Relaxed structures: amorphous La72Hf23Zr5 oxynitride with 23% N

A learned potential made each cell by melting and quenching, and DFT then relaxed it at 0 K.

A cell of the glass, with its volume free (Hf9La30N14O46Zr2), relaxed in r2SCAN+rVV10:
101
Lattice="11.9808 0 0 0 11.9808 0 0 0 11.9808" pbc="T T T"
La 5.343 4.467 0.116
O 9.286 0.829 0.408
O 2.259 9.405 0.516
N 5.769 1.845 0.598
O 0.75 6.739 0.73
O 0.268 2.576 0.86
O 3.418 5.27 0.892
N 8.905 4.296 1.089
La 7.354 11.935 1.213
La 10.572 6.193 1.484
O 8.641 7.709 1.498
La 0.105 9.328 1.584
N 4.358 7.828 1.732
Zr 6.394 7.959 1.71
O 3.103 2.49 1.773
La 1.539 4.264 1.802
La 10.12 2.425 1.92
La 1.651 0.714 1.978
La 4.002 10.154 1.963
Hf 5.077 2.069 2.47
O 5.492 4.139 2.522
N 6.574 9.882 2.49
O 10.266 10.585 2.497
O 11.314 4.451 2.888
La 7.658 4.873 3.039
O 1.599 10.495 2.987
O 4.22 0.291 3.105
La 4.144 5.973 3.279
O 10.966 7.752 3.328
O 0.152 1.461 3.426
N 6.935 1.509 3.386
N 6.496 6.843 3.438
La 8.903 9.062 3.505
O 2.256 4.473 4.195
O 9.62 2.347 4.388
La 10.6 11.895 4.429
La 6.068 11.504 4.761
La 11.866 3.292 4.89
O 4.422 9.654 4.878
O 8.416 10.95 4.886
La 2.289 10.28 5.137
Hf 7.698 2.325 5.183
O 7.303 4.26 5.282
La 5.978 7.994 5.459
O 11.22 9.891 5.599
La 11.433 7.559 5.666
N 4.171 6.174 5.762
O 1.899 0.34 6.122
O 0.4 5.344 6.054
O 8.541 7.95 6.104
Hf 2.531 5.087 6.162
N 5.91 1.742 6.276
O 1.485 8.413 6.352
O 10.466 0.187 6.739
La 5.789 4.447 7.02
O 11.415 2.823 7.133
O 8.418 2.269 7.17
La 8.937 10.259 7.203
N 6.612 10.905 7.251
N 3.401 3.62 7.397
La 3.561 1.058 7.538
O 6.243 6.913 7.502
La 0.361 10.955 7.566
Hf 6.952 0.84 7.892
O 10.375 6.588 7.908
Hf 8.359 6.893 7.855
La 3.115 8.102 7.988
O 2.05 5.906 8.1
O 2.758 10.524 8.134
Hf 10.04 1.534 8.182
La 11.731 4.667 8.273
O 10.895 9.655 8.828
O 7.439 5.288 8.943
N 8.678 0.126 8.986
O 11.575 0.462 9.218
Zr 3.053 4.429 9.273
N 7.968 8.197 9.312
N 5.547 0.797 9.351
O 10.39 3.058 9.68
Hf 6.085 6.989 9.711
O 4.845 8.576 9.706
La 6.275 10.402 9.77
O 4.398 5.849 9.881
La 11.501 7.758 9.86
O 1.752 8.349 9.855
O 2.662 1.049 9.999
O 1.268 4.121 10.072
O 4.213 3.269 10.53
La 2.309 10.667 10.554
La 0.539 1.96 10.679
La 8.745 4.303 10.78
La 10.093 11.225 10.832
Hf 4.532 1.276 10.974
O 9.813 6.358 11.001
Hf 8.551 8.065 11.411
O 7.896 10.044 11.535
N 6.734 6.871 11.647
O 10.531 8.922 11.617
O 4.398 11.281 11.654
La 2.905 7.296 11.824
O 0.565 11.665 11.936

A cell of the glass, with its volume free (Hf10La30N14O48Zr2), relaxed in r2SCAN+rVV10:
104
Lattice="11.9723 0 0 0 11.9723 0 0 0 11.9723" pbc="T T T"
O 8.177 1.841 0.047
La 1.543 8.515 0.212
O 2.735 0.617 0.349
O 3.335 9.842 0.504
O 0.279 11.106 0.548
La 1.025 4.561 0.573
La 10.036 6.675 0.682
O 0.227 6.741 0.907
N 9.857 9.545 0.962
La 10.033 2.458 1.207
La 7.824 11.021 1.24
O 0.702 2.236 1.265
O 5.345 6.392 1.319
La 3.725 2.295 1.539
O 3.314 4.6 1.541
O 6.017 2.309 1.736
O 7.146 8.734 1.806
O 9.138 4.674 1.868
O 9.668 0.21 2.143
O 2.826 7.445 2.117
La 4.841 8.894 2.16
La 6.872 4.47 2.268
Hf 11.08 10.55 2.305
O 4.901 11.234 2.421
O 0.786 9.358 2.55
La 2.432 11.178 2.558
O 0.101 4.608 2.959
Zr 3.844 5.918 3.124
O 10.229 6.916 3.183
La 0.692 7.075 3.348
O 0.297 0.036 3.552
O 3.022 1.346 3.679
Hf 10.037 4.935 3.707
La 5.887 0.75 3.849
La 0.629 2.319 3.795
La 8.583 8.621 3.837
O 10.134 2.747 3.868
O 5.265 4.627 3.867
O 7.488 10.984 3.856
N 10.287 9.983 4.095
O 4.897 7.514 4.164
La 9.365 0.402 4.506
N 8.171 5.259 4.611
N 2.546 5.87 4.635
O 2.752 10.059 4.788
O 7.571 1.727 5.414
La 0.309 10.086 5.388
O 10.917 5.028 5.619
O 0.665 7.673 5.625
La 6.138 5.856 5.66
La 3.18 7.976 5.833
O 5.226 11.966 5.892
La 2.98 0.489 6.15
O 1.131 2.4 6.164
La 1.21 4.848 6.224
La 8.848 3.589 6.328
O 8.556 8.939 6.394
O 10.592 11.882 6.432
La 6.38 9.99 6.584
La 10.356 7.146 6.773
O 6.49 4.094 7.079
N 5.278 7.863 7.296
O 1.345 11.162 7.33
La 6.101 1.693 7.52
N 11.27 9.12 7.538
Hf 9.711 10.511 7.567
O 8.966 5.443 7.886
O 2.798 5.561 7.861
N 3.827 1.673 7.954
La 0.146 1.169 8.105
N 7.78 11.341 8.112
O 10.264 2.66 8.299
O 0.061 5.998 8.439
O 5.079 10.418 8.636
Hf 0.617 9.922 8.86
La 3.027 3.33 9.244
La 6.985 5.103 9.196
Hf 1.841 6.622 9.189
Zr 4.697 8.345 9.156
N 2.498 8.606 9.202
N 10.766 11.246 9.164
N 7.177 2.78 9.509
La 10.462 4.682 9.542
La 9.018 1.211 9.795
Hf 6.772 10.82 9.871
O 1.422 11.645 10.029
O 1.007 2.498 10.171
O 5.194 6.505 10.238
O 11.792 9.056 10.592
La 3.658 11.262 10.628
O 8.79 6.298 10.657
N 6.029 9.136 10.721
O 5.905 0.381 10.853
N 2.439 5.753 10.893
O 8.542 10.994 10.94
N 4.288 3.246 11.231
Hf 10.635 10.603 11.241
Hf 6.353 2.52 11.343
O 10.779 0.9 11.384
Hf 0.847 0.985 11.576
O 6.528 4.577 11.75
Hf 4.355 5.262 11.749
O 10.849 4.404 11.755
La 6.981 7.404 11.774

A cell of the glass, with its volume free (Hf10La30N14O48Zr2), relaxed in r2SCAN+rVV10:
104
Lattice="11.9849 0 0 0 11.9849 0 0 0 11.9849" pbc="T T T"
O 9.203 8.12 0.022
Hf 7.187 8.477 0.056
O 0.228 8.846 0.078
La 10.551 1.007 0.572
N 6.713 1.071 0.638
La 3.944 2.515 0.749
N 8.027 4.295 0.71
O 5.848 9.863 0.841
N 1.831 3.751 1.08
La 6.071 5.545 1.099
O 9.563 10.781 1.252
O 11.462 6.471 1.468
La 1.379 10.36 1.559
La 1.684 6.181 1.72
O 6.927 7.643 1.937
La 10.034 4.736 2.007
O 2.968 8.195 1.974
La 7.448 11.102 2.144
O 10.411 2.516 2.177
O 2.995 0.967 2.258
La 10.261 8.419 2.304
O 0.04 0.152 2.378
La 7.548 2.424 2.449
O 5.542 3.702 2.428
La 0.871 2.286 2.828
La 4.904 8.747 2.913
N 0.1 9.396 3.429
N 9.434 6.518 3.497
O 5.545 10.853 3.643
O 0.728 4.761 3.774
O 8.503 0.425 4.021
N 8.324 9.313 4.019
O 8.564 3.759 4.131
La 10.875 11.39 4.198
La 4.033 0.664 4.337
Hf 7.834 7.404 4.279
O 5.772 6.912 4.431
O 5.827 1.924 4.654
La 6.012 4.274 4.68
O 2.2 2.375 4.784
O 11.517 1.72 4.886
Hf 2.02 4.405 5.268
La 10.457 5.308 5.267
La 0.87 8.664 5.415
O 3.973 4.756 5.514
La 7.15 10.792 5.545
O 3.281 9.074 5.699
La 9.118 2.092 5.759
O 1.87 6.336 5.961
O 8.406 6.683 6.14
N 1.122 11.455 6.159
Hf 0.988 1.544 6.338
La 4.099 7.047 6.39
O 10.911 9.834 6.359
O 5.149 11.592 6.395
O 11.296 6.979 6.5
O 7.091 3.374 6.572
O 0.967 3.704 6.794
O 3.22 1.433 7.056
O 7.959 0.38 7.202
O 9.874 3.944 7.179
O 10.867 0.95 7.277
La 5.761 1.704 7.368
La 3.278 10.813 7.352
La 9.741 8.192 7.651
Hf 11.684 11.152 7.659
La 7.74 5.118 7.835
O 7.425 9.544 7.787
La 0.848 5.892 8.119
O 5.783 6.766 8.072
O 1.063 1.253 8.567
O 2.777 6.999 8.59
O 4.687 3.411 8.674
O 9.965 10.435 8.784
Hf 2.896 2.458 8.851
Hf 8.074 11.276 8.91
La 10.566 2.499 9.096
Hf 6.138 8.484 9.136
O 1.13 10.629 9.07
O 11.84 7.94 9.166
N 4.454 9.55 9.229
O 6.418 0.503 9.509
N 1.994 4.139 9.51
O 9.062 6.367 9.456
N 8.171 3.39 9.672
La 4.221 5.457 9.768
La 2.033 8.662 10.237
Hf 1.453 0.254 10.43
N 9.112 0.617 10.363
O 7.358 9.835 10.406
N 3.275 1.263 10.482
Zr 7.457 1.718 10.784
Hf 8.79 4.829 10.854
N 6.172 7.2 10.928
O 0.24 1.949 10.985
La 4.876 11.194 11.045
N 10.77 4.405 11.063
La 11.129 6.883 11.113
La 10.359 10.061 11.1
Zr 0.932 3.95 11.259
O 1.393 6.166 11.334
O 2.619 10.684 11.418
O 0.081 11.47 11.71
O 4.521 4.581 11.804

A cell of the glass, with its volume free (Hf9La30N14O46Zr2), relaxed in r2SCAN+rVV10:
101
Lattice="11.9446 0 0 0 11.9446 0 0 0 11.9446" pbc="T T T"
N 8.533 11.921 0.332
O 11.27 9.703 0.439
O 5.288 5.357 0.64
La 3.867 9.927 0.84
Hf 6.631 0.135 0.92
La 6.597 7.401 0.912
O 6.832 2.251 0.958
O 8.275 5.735 1.069
O 6.394 10.014 1.136
La 0.629 11.644 1.21
La 0.569 7.577 1.339
O 3.211 1.277 1.644
La 9.588 1.783 1.629
O 2.505 5.871 1.583
La 9.366 9.945 1.665
O 4.463 7.867 1.876
La 2.237 3.482 1.962
O 1.74 9.603 2.03
O 7.893 8.356 2.722
O 0.132 2.476 2.76
O 10.556 11.856 2.797
O 6.552 0.236 2.93
La 6.568 3.636 2.878
O 4.212 10.766 3.026
O 9.03 3.739 3.207
O 10.79 8.381 3.163
O 0.128 5.955 3.298
La 8.706 6.318 3.285
N 4.062 3.652 3.503
O 6.413 5.907 3.459
La 4.081 6.223 3.519
La 6.299 9.799 3.552
La 4.424 1.019 3.779
La 11.129 4.049 4.211
La 2.426 9.9 4.177
Hf 11.576 7.389 4.646
O 2.121 0.299 4.712
La 11.744 0.671 4.816
O 6.591 2.682 4.949
O 4.509 8.642 4.976
O 10.047 6.082 5.23
N 1.502 7.992 5.292
O 7.478 10.347 5.588
O 10.495 2.327 5.945
La 4.667 3.494 5.944
N 3.67 5.831 6.121
O 11.858 10.759 6.147
O 0.585 4.394 6.154
N 4.493 0.705 6.407
Hf 3.388 7.791 6.488
O 10.875 8.299 6.471
La 8.139 2.91 6.695
La 5.505 10.238 6.745
Hf 2.595 0.202 6.826
N 2.767 10.039 6.935
La 9.383 10.31 6.913
Zr 0.767 9.119 7.092
O 0.931 1.482 7.207
Hf 1.988 5.228 7.259
O 6.391 4.347 7.362
La 9.604 6.634 7.547
Hf 11.572 3.158 7.594
O 9.839 4.273 7.79
O 3.333 3.773 7.864
O 4.88 8.09 7.911
N 1.87 7.236 8.048
N 8.567 8.715 8.305
O 7.583 1.465 8.412
La 5.236 5.877 8.592
O 2.923 0.328 8.862
La 5.307 0.983 8.863
N 0.879 4.459 9
O 0.709 9.857 9.009
O 5.562 10.57 8.983
O 10.173 11.286 9.058
O 11.07 2.134 9.242
O 11.044 7.112 9.363
La 0.613 0.294 9.54
La 3.074 9.549 9.543
Hf 2.876 3.639 9.857
Hf 1.052 6.498 9.919
La 6.902 8.857 9.892
O 7.083 6.166 10.092
La 9.113 1.106 10.176
N 3.295 5.541 10.232
La 10.546 9.275 10.198
N 4.61 2.625 10.409
La 11.66 3.439 11.118
La 9.316 5.92 11.058
O 4.823 8.179 11.077
O 9.185 3.39 11.318
La 6.433 3.88 11.307
N 1.946 7.828 11.263
N 1.893 2.623 11.392
N 2.208 11.369 11.399
O 5.117 0.021 11.513
O 8.699 8.324 11.527
Hf 3.364 1.121 11.61
O 11.742 5.833 11.622
O 11.191 1.108 11.818
Zr 3.582 6.631 11.925

A cell of the glass, with its volume free (Hf10La30N14O48Zr2), relaxed in r2SCAN+rVV10:
104
Lattice="11.9285 0 0 0 11.9285 0 0 0 11.9285" pbc="T T T"
O 2.909 4.029 0.062
O 1.712 7.318 0.056
La 11.218 4.828 0.212
O 10.325 6.934 0.388
O 5.005 8.992 0.484
La 6.898 10.234 0.619
La 8.031 6.291 1.206
O 2.263 9.756 1.338
N 9.259 4.286 1.394
N 10.807 1.138 1.529
La 3.602 7.475 1.557
La 0.146 8.197 1.615
Hf 3.468 11.337 1.588
N 2.657 1.273 1.715
O 7.753 1.495 1.764
O 8.335 8.782 2.034
N 5.089 4.694 2.064
O 0.722 5.332 2.066
O 5.457 11.456 2.155
La 9.38 11.454 2.372
La 2.514 3.849 2.464
La 5.763 1.874 2.866
La 0.604 0.772 3.01
O 11.388 10.435 2.963
La 9.232 2.84 3.183
O 1.849 7.748 3.419
O 10.65 7.626 3.636
O 7.514 6.569 3.671
O 3.33 10.824 3.678
O 4.729 7.485 3.806
Hf 5.484 5.468 3.935
N 0.611 3.053 4.045
Hf 8.75 8.147 3.978
La 5.487 9.842 3.955
La 11.736 5.402 4.188
O 10.393 0.979 4.442
O 6.887 3.979 4.376
O 7.917 9.945 4.431
O 7.432 1.071 4.497
N 3.476 5.037 4.593
La 0.387 9.188 4.743
O 9.714 4.48 4.845
O 4.498 1.797 4.962
Zr 2.925 6.933 5.034
Hf 11.562 2.202 5.724
Zr 8.132 5.496 5.681
La 3.281 11.833 5.717
O 0.922 6.888 5.825
La 8.847 11.695 5.814
O 6.106 6.006 6.062
N 8.762 7.462 6.067
O 5.068 10.351 6.124
N 1.21 1.072 6.217
La 6.602 2.496 6.248
O 10.701 10.04 6.236
La 2.733 3.325 6.324
O 1.848 9.871 6.355
N 3.903 7.471 6.753
O 11.907 3.857 6.903
La 6.255 8.399 6.96
O 10.301 1.22 7.231
N 4.924 3.611 7.246
O 8.139 4.444 7.391
Hf 9.619 8.87 7.465
N 7.997 9.976 7.574
Hf 4.693 5.588 7.692
O 2.633 5.216 7.806
La 0.174 6.035 7.897
Hf 2.765 8.766 7.856
La 0.3 11.467 7.865
O 6.512 1.292 8.431
O 6.076 6.821 8.787
O 9.978 7.322 8.831
O 2.312 10.701 8.784
O 1.446 7.773 8.948
O 3.568 1.606 9
La 10.898 2.842 9.008
O 10.386 10.247 9.044
Hf 5.17 2.698 9.199
N 4.234 8.914 9.315
La 4.619 11.303 9.304
La 8.257 11.616 9.331
La 8.154 5.745 9.383
O 4.625 4.647 9.64
O 0.523 1.249 9.905
O 0.386 4.714 9.89
O 9.513 1.396 10.29
O 9.564 4.213 10.318
La 2.486 5.772 10.326
O 6.498 10.521 10.36
Hf 5.525 7.933 10.586
La 9.83 8.689 10.845
La 2.082 9.462 10.931
O 7.555 7.825 11.116
La 2.625 1.823 11.19
N 5.455 2.5 11.258
La 11.128 0.075 11.423
O 7.042 4.94 11.438
O 3.498 11.492 11.432
N 4.486 6.515 11.521
La 8.108 2.766 11.71
O 11.781 9.677 11.683
O 9.041 10.86 11.783
Hf 5.072 4.494 11.865

A cell of the glass, with its volume free (Hf9La30N14O46Zr2), relaxed in r2SCAN+rVV10:
101
Lattice="11.9909 0 0 0 11.9909 0 0 0 11.9909" pbc="T T T"
La 11.015 4.655 0.093
O 8.977 9.228 0.121
O 5.935 10.37 0.245
La 8.287 2.219 0.304
O 1.047 3.532 0.415
La 4.734 3.845 0.371
O 6.195 6.165 0.423
N 9.911 0.209 0.554
O 6.084 1.597 0.695
La 11.139 10.097 0.693
La 8.363 7.043 0.849
Hf 4.188 10.337 1.579
O 10.119 2.961 1.75
La 7.656 10.867 1.734
O 3.364 2.417 1.801
O 3.622 5.603 1.759
O 4.497 8.294 1.839
O 9.881 5.869 2.068
La 2.046 7.819 2.216
O 11.704 8.506 2.306
Hf 10.43 0.999 2.356
O 6.178 4.293 2.381
La 1.703 4.053 2.538
Hf 5.482 6.23 2.484
N 2.409 10.18 2.734
N 8.169 1.105 2.846
N 7.232 7.556 2.925
N 5.217 11.494 2.903
N 0.451 1.006 2.983
La 6.066 2.021 2.973
N 10.065 10.865 3.13
La 2.847 0.735 3.473
La 9.371 4.066 3.622
La 9.823 8.026 3.692
O 1.641 6.104 3.975
La 0.312 10.525 4.002
O 11.611 3.918 4.223
O 7.415 10.291 4.225
O 2.203 2.858 4.468
N 5.077 6.538 4.503
O 10.243 1.462 4.644
Zr 6.179 8.225 4.575
Hf 8.93 11.839 4.615
Hf 5.743 11.296 4.843
Hf 0.208 2.079 4.863
O 9.634 6.051 4.991
O 4.687 1.038 5.198
O 7.167 3.567 5.298
O 11.494 8.517 5.254
La 3.388 5.026 5.423
O 7.174 0.53 5.741
La 11.982 6.053 5.67
O 4.915 9.719 5.727
N 1.564 11.971 5.695
O 7.167 7.859 6.239
Hf 5.949 2.315 6.259
O 9.571 10.988 6.3
La 7.755 5.652 6.391
O 0.632 2.789 6.719
La 2.546 10.027 6.676
N 4.296 3.328 6.803
O 2.072 5.875 7.081
La 2.487 1.463 7.325
La 10.758 9.312 7.546
O 11.522 7.046 7.745
O 9.614 4.844 7.87
La 8.222 0.08 7.975
O 6.479 2.03 8.135
La 5.718 8.649 8.138
O 3.289 11.379 8.25
O 9.867 1.742 8.278
O 6.644 5.246 8.423
O 1.032 9.368 8.365
La 11.695 3.388 8.674
N 9.184 8.117 8.858
La 4.699 3.77 9.021
La 1.533 6.955 9.024
O 6.809 10.484 9.037
O 3.683 8.455 9.143
La 8.313 3.265 9.18
Hf 10.105 6.311 9.163
O 9.674 10.735 9.375
O 1.07 1.72 9.47
N 11.832 5.586 10.044
Zr 8.232 9.311 10.127
N 6.574 7.911 10.192
La 2.248 10.256 10.229
La 10.721 0.597 10.309
O 7.888 0.999 10.377
O 4.401 5.571 10.436
Hf 6.833 5.861 10.37
O 3.955 2.172 10.608
O 10.183 2.938 10.739
La 5.578 0.297 10.779
O 6.57 3.756 10.785
N 8.826 5.658 10.778
O 0.541 11.382 11.303
La 4.443 7.678 11.431
La 1.978 1.513 11.74
O 2.164 8.395 11.756
O 3.486 11.474 11.978
